Relaxed structures: amorphous In44Sn29Hf22Zn5 oxide

A learned potential made each cell by melting and quenching, and DFT then relaxed it at 0 K.

A cell of the glass, with its volume free (Hf8In16O64Sn11Zn2), relaxed in r2SCAN+rVV10:
101
Lattice="10.9113 0 0 0 10.9113 0 0 0 10.9113" pbc="T T T"
In 5.452 6.2 0.049
O 0.139 8.825 0.006
Zn 0.966 4.936 0.085
O 6.206 1.673 0.216
O 4.351 8.043 0.335
O 5.23 4.225 0.502
O 1.876 6.726 0.516
O 10.21 5.986 0.568
Hf 1.325 10.478 0.642
O 8.743 3.401 0.772
In 7.288 8.64 0.929
O 7.995 10.634 0.939
O 3.491 10.822 0.858
O 10.454 0.527 1.153
O 7.36 5.96 1.285
O 0.344 3.478 1.353
In 6.76 3.155 1.541
Hf 10.887 7.516 1.592
O 3.06 2.986 1.964
Sn 3.278 7.591 2.048
O 9.136 8.511 2.039
O 1.643 8.822 2.088
O 4.772 6.116 2.175
O 1.831 0.64 2.399
Hf 3.967 1.127 2.46
Zn 9.451 3.878 2.588
Sn 9.221 10.731 2.603
O 6.401 8.138 2.736
O 5.636 0.105 2.82
In 1.18 2.582 2.98
O 5.236 2.786 3.14
Sn 3.858 4.483 3.086
O 2.431 5.994 3.077
Hf 6.695 6.083 3.137
O 9.303 1.707 3.335
O 7.559 4.127 3.258
O 10.762 6.871 3.533
O 3.799 8.904 3.546
O 10.653 9.883 3.789
In 1.863 10.071 3.936
Hf 5.739 9.544 4.056
O 10.635 3.887 4.151
O 7.939 9.961 4.159
In 9.304 8.154 4.273
O 3.409 0.762 4.412
O 2.513 3.786 4.464
O 5.351 5.145 4.504
In 1.088 5.615 4.708
O 7.73 6.734 4.698
O 0.904 1.572 4.87
In 6.338 3.039 4.928
Sn 9.899 2.19 5.231
Sn 2.644 2.202 5.742
O 5.272 7.885 5.691
O 7.877 1.749 5.753
O 2.079 9.295 5.907
O 6.077 10.533 5.873
O 2.718 6.308 6.09
Sn 6.317 6.108 6.217
O 9.396 8.942 6.188
Hf 8.134 10.59 6.245
O 4.596 2.455 6.277
O 7.177 4.31 6.341
O 10.788 5.98 6.37
O 9.976 0.542 6.514
Sn 3.521 8.117 6.627
O 9.852 3.194 6.976
O 1.89 3.721 7.125
In 0.637 10.274 7.103
In 4.95 0.657 7.303
O 2.167 0.915 7.279
O 7.501 7.232 7.37
In 9.586 7.344 7.469
Hf 0.04 4.602 7.839
O 5.067 5.787 7.751
In 7.966 3.088 7.856
Sn 3.128 5.344 7.869
O 4.608 9.509 8.002
O 0.286 8.511 8.177
O 7.802 10.19 8.232
O 6.51 1.642 8.404
O 3.185 7.418 8.502
In 6.482 8.552 8.495
O 9.486 5.649 8.719
In 2.21 2.222 8.974
O 1.367 5.791 8.964
O 3.491 3.88 9.234
O 4.075 1.067 9.25
O 7.11 4.188 9.394
O 9.036 1.644 9.51
O 0.369 3.518 9.602
Sn 1.483 7.764 9.628
In 5.326 3.004 9.684
O 2.252 9.637 9.812
Hf 7.466 0.53 10.006
O 7.069 7.348 10.149
Sn 4.16 10.038 10.085
O 6.119 9.83 10.243
O 1.093 1.125 10.269
In 8.466 5.348 10.507
Sn 10.346 2.233 10.9

A cell of the glass, with its volume free (Hf8In16O62Sn10Zn2), relaxed in r2SCAN+rVV10:
98
Lattice="10.7342 0 0 0 10.7342 0 0 0 10.7342" pbc="T T T"
Hf 6.377 1.791 0.041
Sn 9.343 4.379 0.048
O 7.975 5.955 0.507
O 1.503 2.204 0.747
O 10.02 8.348 0.656
Hf 3.001 3.53 0.88
O 4.041 9.385 1.042
O 6.283 0.178 1.142
O 2.723 5.502 1.147
O 9.743 0.602 1.287
O 4.883 3.022 1.297
In 0.873 6.859 1.257
Hf 3.855 7.304 1.254
O 7.428 8.398 1.309
O 5.402 5.731 1.461
O 7.347 2.72 1.629
O 9.905 3.385 1.654
In 1.197 0.634 2.113
Sn 6.986 6.687 2.338
In 9.03 9.442 2.328
O 10.352 5.869 2.449
Hf 5.157 10.182 2.601
Sn 8.852 1.868 2.657
O 2.312 7.713 2.723
O 5.167 7.838 2.818
Sn 5.931 3.201 3.02
O 2.357 3.405 2.961
O 0.254 9.694 3.039
Sn 0.413 4.037 3.092
O 2.997 10.601 3.159
O 7.237 4.954 3.268
O 5.473 1.243 3.497
O 8.329 0.205 3.628
O 10.68 2.009 3.666
O 8.398 7.666 3.682
Sn 1.843 9.179 4.072
O 7.598 2.687 4.329
O 4.763 3.995 4.352
O 9.657 4.342 4.438
O 1.339 5.298 4.427
In 10.244 6.498 4.427
O 6.266 9.431 4.355
In 4.814 7.615 4.839
Hf 2.895 4.127 4.931
In 6.835 0.756 5.145
Hf 7.778 4.609 5.274
O 6.392 6.243 5.386
O 0.7 7.911 5.391
O 3.522 6.052 5.54
Hf 7.546 8.103 5.588
O 3.229 8.725 5.552
O 1.371 10.656 5.602
In 10.21 2.414 5.75
O 1.468 2.977 5.989
O 8.861 6.48 6.056
O 5.106 0.859 6.375
O 8.658 9.438 6.472
O 5.847 8.418 6.636
O 8.56 1.415 6.678
Sn 2.21 7.185 6.723
In 3.273 10.566 6.694
O 6.607 3.728 6.76
O 9.186 3.95 6.789
In 10.659 9.745 6.763
O 3.734 3.705 6.991
In 5.124 5.302 6.994
O 1.229 5.609 7.606
In 9.88 5.751 7.833
O 1.481 8.757 7.796
In 4.898 2.075 8.045
Sn 1.946 3.164 7.973
O 3.701 6.765 8.038
O 2.762 1.316 8.103
Hf 7.97 2.942 8.148
Zn 8.067 10.447 8.188
O 6.362 6.291 8.355
O 4.125 9.678 8.47
O 0.125 2.729 8.605
Sn 5.341 8.099 8.55
O 6.89 1.18 8.765
O 9.693 7.588 8.817
O 10.027 10.447 8.755
O 8.496 4.782 9.025
O 7.156 8.947 9.175
O 6.131 3.487 9.378
Zn 2.206 5.899 9.487
O 2.819 4.03 9.603
In 0.55 8.855 9.681
In 10.591 1.305 10.124
O 4.456 1.538 10.096
O 8.653 2.476 10.135
In 6.037 5.372 10.216
In 3.379 10.543 10.175
O 5.022 7.315 10.348
Sn 8.353 7.819 10.3
O 0.218 5.449 10.392
O 2.129 7.617 10.48
O 1.375 10.5 10.702

A cell of the glass, with its volume free (Hf8In16O62Sn10Zn2), relaxed in r2SCAN+rVV10:
98
Lattice="10.8231 0 0 0 10.8231 0 0 0 10.8231" pbc="T T T"
O 7.651 3.859 0.008
O 9.809 6.194 0.199
O 4.967 10.757 0.189
Hf 2.88 6.435 0.292
O 1.103 7.59 0.374
Sn 7.002 10.294 0.421
Hf 0.179 9.71 0.462
O 2.865 2.251 0.637
O 8.876 9.278 0.622
Hf 6.418 5.277 0.7
O 2.234 10.042 0.708
O 10.815 0.786 0.779
Hf 4.793 1.859 1.024
Hf 0.904 2.431 1.348
O 6.889 7.099 1.353
O 7.045 1.273 1.525
O 5.23 3.729 1.491
O 10.074 3.702 1.544
O 3.655 7.905 1.555
O 1.935 5.4 1.815
In 0.166 6.618 2.044
O 6.451 9.507 2.215
Zn 8.252 8.425 2.438
O 0.317 9.051 2.398
In 8.435 2.775 2.493
O 7.309 4.692 2.597
Sn 2.441 9.06 2.627
In 5.337 7.65 2.81
O 4.693 1.414 3.03
O 1.742 3.171 3.216
O 4.49 5.724 3.238
O 9.357 6.96 3.158
O 10.201 1.757 3.293
O 1.948 10.784 3.449
In 5.547 3.724 3.544
In 6.586 0.247 3.606
O 1.724 7.195 3.684
Hf 2.632 5.17 3.811
O 8.629 10.01 3.826
O 4.036 8.933 4.006
In 10.684 10.622 4.014
O 7.103 2.187 4.142
O 6.905 7.423 4.148
In 2.982 1.697 4.234
Sn 8.097 5.765 4.185
O 9.15 4.055 4.312
Sn 0.049 3.068 4.783
O 3.891 3.72 4.862
O 6.514 4.656 5.245
O 1.1 1.416 5.338
O 1.115 4.7 5.289
In 8.107 8.652 5.374
O 6.281 9.993 5.459
In 1.472 7.734 5.668
O 10.571 9.089 5.716
O 3.202 6.178 5.756
O 3.858 0.821 5.913
O 8.712 6.655 5.925
Sn 4.334 9.706 5.85
In 7.729 2.899 6.01
Sn 4.897 5.201 6.348
O 9.733 2.654 6.419
O 2.476 9.344 6.504
In 2.062 0.621 7.046
O 8.336 9.82 7.115
O 5.92 6.717 7.18
In 1.921 5.014 7.294
O 6.758 1.538 7.354
O 0.9 6.872 7.41
O 1.766 2.895 7.713
O 7.242 4.048 7.737
Sn 10.186 9.376 7.701
In 8.155 5.951 7.794
O 0.141 0.359 7.864
O 3.915 4.452 7.897
O 4.898 9.621 7.852
Sn 6.693 10.451 7.991
In 10.663 2.374 8.264
O 10.02 5.083 8.649
O 9.275 7.708 8.569
O 2.925 0.719 8.954
In 5.398 7.305 9.093
Hf 7.063 2.627 9.161
In 3.125 2.896 9.341
O 0.454 9.014 9.347
Hf 0.264 6.848 9.365
O 9.081 2.507 9.454
O 1.899 5.601 9.541
O 7.364 0.594 9.623
O 3.497 8.017 9.634
O 7.145 6.172 9.673
O 6.701 8.937 9.671
O 5.178 2.584 9.898
Sn 3.475 9.951 9.956
O 0.713 3.215 10.292
Zn 8.235 7.625 10.424
Sn 9.668 4.201 10.456
O 4.685 5.802 10.597

A cell of the glass, with its volume free (Hf8In16O63Sn11Zn), relaxed in r2SCAN+rVV10:
99
Lattice="10.8992 0 0 0 10.8992 0 0 0 10.8992" pbc="T T T"
Sn 8.059 1.811 0.158
Sn 0.993 5.186 0.318
O 1.548 7.212 0.443
In 0.35 1.062 0.488
O 4.525 1.082 0.498
O 6.329 8.628 0.607
In 3.088 2.586 1.018
O 8.035 6.505 1.019
Sn 5.294 10.283 1.211
O 9.409 0.882 1.365
In 8.327 8.606 1.389
O 10.421 8.664 1.39
O 2.56 4.6 1.512
O 6.132 4.655 1.512
Sn 6.045 6.714 1.491
Sn 8.57 4.68 1.659
O 10.575 4.821 1.912
O 1.81 1.218 1.955
O 4.147 7.05 2.059
O 7.606 2.472 2.165
O 6.578 0.056 2.706
O 4.066 2.802 2.882
O 4.308 9.735 2.908
O 6.828 7.731 3.093
Hf 8.599 0.84 3.232
O 8.606 9.59 3.25
Zn 2.685 10.89 3.152
In 6.01 3.423 3.254
Hf 10.701 9.008 3.371
Sn 2.957 4.393 3.514
O 7.886 4.829 3.544
O 9.885 7.105 3.601
O 1.82 9.074 3.569
O 10.565 0.131 3.662
O 2.088 6.203 3.765
Hf 3.378 7.835 3.803
In 0.119 5.429 4.06
Hf 6.432 9.559 4.238
O 9.46 2.412 4.269
O 1.281 3.676 4.339
O 4.621 4.78 4.568
In 8.078 6.772 4.613
In 0.514 1.732 4.705
O 2.449 1.024 4.826
O 5.037 8.221 4.891
O 7.755 0.303 5.136
O 6.377 2.797 5.313
In 8.359 3.749 5.416
O 10.601 8.83 5.453
O 9.752 5.23 5.743
O 7.619 8.546 5.67
O 5.339 10.683 5.794
O 6.985 5.472 5.945
O 2.911 7.524 5.935
In 9.138 9.945 6.214
In 3.546 0.817 6.467
Hf 5.199 4.242 6.482
O 10.688 0.7 6.58
Hf 6.695 1.076 6.736
In 1.237 8.476 6.651
In 4.603 8.605 6.898
O 8.219 2.507 7.148
O 3.233 4.173 7.136
O 0.966 6.391 7.109
O 4.851 6.306 7.155
O 2.868 9.902 7.187
O 4.976 2.199 7.332
Hf 2.839 6.135 7.684
Sn 6.853 6.458 7.751
O 8.159 10.8 7.843
In 10.226 5.485 7.911
Sn 9.876 1.835 7.96
O 0.164 3.454 7.957
O 8.717 6.846 8.023
O 6.355 4.579 8.265
O 6.239 8.309 8.271
O 5.676 10.866 8.447
O 0.688 8.897 8.605
O 3.206 7.898 8.75
O 2.861 1.068 8.781
In 2.162 3.266 8.817
Sn 7.25 9.683 9.32
Hf 2.483 9.882 9.29
Sn 4.84 1.495 9.435
O 2.253 5.314 9.486
O 9.686 1.34 9.819
O 6.603 2.363 9.774
O 4.029 3.266 10.024
O 10.496 6.121 10.016
O 8.882 8.888 10.175
In 5.961 4.319 10.283
Sn 10.841 8.202 10.367
O 5.323 6.312 10.475
O 1.053 10.189 10.621
O 1.179 3.005 10.71
O 3.859 9.477 10.743
O 8.454 3.798 10.808
In 3.537 7.317 10.824
O 7.047 0.021 10.896

A cell of the glass, with its volume free (Hf8In16O62Sn10Zn2), relaxed in r2SCAN+rVV10:
98
Lattice="10.6888 0 0 0 10.6888 0 0 0 10.6888" pbc="T T T"
O 7.697 4.826 0.058
O 0.712 2.289 0.191
O 1.357 10.232 0.237
O 3.833 1.503 0.372
O 4.948 4.411 0.482
O 1.26 7.49 0.641
O 6.376 2.147 0.747
O 6.515 7.105 0.763
O 9.589 0.154 1.058
O 9.05 2.895 1.115
O 3.844 7.119 1.123
Hf 0.021 9.008 1.162
O 2.11 4.854 1.404
O 6.392 10.165 1.403
Sn 5.25 8.532 1.514
O 9.097 7.685 1.653
In 7.261 3.743 1.827
Sn 10.512 1.805 1.963
In 10.683 5.177 1.976
O 3.779 9.733 2.135
In 5.155 0.991 2.211
In 4.001 5.216 2.214
Zn 2.049 7.231 2.48
O 1.456 1.136 3.016
O 6.042 5.183 3.044
In 7.667 6.645 2.988
O 0.939 9.015 3.004
O 8.828 4.799 3.052
O 0.498 3.512 3.315
O 6.441 2.542 3.358
O 0.553 6.432 3.463
O 6.04 7.974 3.47
Hf 2.519 10.158 3.596
O 9.462 1.615 3.709
O 3.436 6.709 3.682
O 3.794 3.801 3.804
O 3.824 1.124 3.883
O 6.167 0.045 4.208
Zn 7.626 1.258 4.241
Sn 2.235 2.632 4.241
In 10.321 7.834 4.557
Sn 5.726 3.909 4.711
O 9.266 9.698 4.715
Hf 9.486 3.597 4.766
O 8.325 7.198 5.03
O 3.831 9.31 5.006
Hf 4.644 7.301 5.105
In 7.243 9.15 5.146
O 7.609 4.352 5.374
O 1.379 10.307 5.42
Hf 10.242 0.492 5.632
O 0.587 2.397 5.667
Hf 4.825 0.629 5.78
O 8.706 1.912 5.949
O 10.075 5.08 5.924
O 5.071 5.396 5.917
O 3.117 1.955 6.034
O 5.721 2.422 6.074
O 0.724 7.672 6.391
O 6.048 8.049 6.458
O 2.237 4.522 6.568
O 3.431 7.137 6.734
In 2.543 9.069 6.73
O 6.65 10.668 6.713
In 8.038 5.796 6.91
Sn 0.653 5.573 7.345
Sn 1.836 2.614 7.402
In 7.33 2.12 7.515
O 10.021 10.32 7.467
O 4.032 10.375 7.533
Hf 3.883 5.287 7.625
O 8.253 3.996 8.096
Sn 10.535 8.503 8.073
O 9.772 6.649 8.154
In 5.804 9.308 8.196
O 1.616 0.934 8.436
O 0.383 3.717 8.394
O 5.528 4.241 8.544
O 7.197 6.764 8.679
O 1.781 8.75 8.672
O 2.024 5.937 8.84
O 3.174 3.389 8.861
O 5.998 1.362 8.957
O 4.412 6.516 9.182
O 8.838 1.671 9.297
O 7.332 9.459 9.529
In 10.635 0.633 9.681
In 3.049 0.062 9.779
Sn 9.195 3.686 9.844
Sn 6.058 5.665 9.949
O 9.908 8.893 9.901
Sn 4.957 2.75 9.951
Hf 2.822 7.509 10.023
O 4.277 9.054 10.005
In 1.668 4.094 10.248
In 8.212 7.718 10.308
In 7.489 0.54 10.604
O 10.443 5.053 10.61
